Relaxed crystal structures

Ni4InSb12 (Im-3), relaxed in r2SCAN:
{"group": "Im-3", "cell": {"a": 9.258}, "sites": [["Ni", "8c", 0.25, 0.25, 0.25], ["In", "2a", 0, 0, 0], ["Sb", "24g", 0, 0.159, 0.3375]]}

KNi4Sb12 (Im-3), relaxed in r2SCAN:
{"group": "Im-3", "cell": {"a": 9.275}, "sites": [["K", "2a", 0, 0, 0], ["Ni", "8c", 0.25, 0.25, 0.25], ["Sb", "24g", 0, 0.1607, 0.3416]]}

RbNi4Sb12 (Im-3), relaxed in r2SCAN:
{"group": "Im-3", "cell": {"a": 9.296}, "sites": [["Rb", "2a", 0, 0, 0], ["Ni", "8c", 0.25, 0.25, 0.25], ["Sb", "24g", 0, 0.1613, 0.3429]]}

LiNi4Sb12 (Im-3), relaxed in r2SCAN:
{"group": "Im-3", "cell": {"a": 9.227}, "sites": [["Li", "2a", 0, 0, 0], ["Ni", "8c", 0.25, 0.25, 0.25], ["Sb", "24g", 0, 0.1586, 0.3353]]}

NiSnSb2 (P-1), relaxed in r2SCAN:
{"group": "P-1", "cell": {"a": 7.909, "b": 7.92, "c": 7.911, "alpha": 109.32, "beta": 109.84, "gamma": 109.24}, "sites": [["Ni", "1h", 0.5, 0.5, 0.5], ["Ni", "1d", 0.5, 0, 0], ["Ni", "1c", 0, 0.5, 0], ["Ni", "1b", 0, 0, 0.5], ["Sn", "2i", 0.4911, 0.3338, 0.159], ["Sn", "2i", 0.3337, 0.1602, 0.4913], ["Sb", "2i", 0.1806, 0.3372, 0.84], ["Sb", "2i", 0.3377, 0.8432, 0.1788], ["Sb", "2i", 0.1631, 0.4938, 0.337], ["Sb", "2i", 0.8403, 0.1743, 0.3339]]}
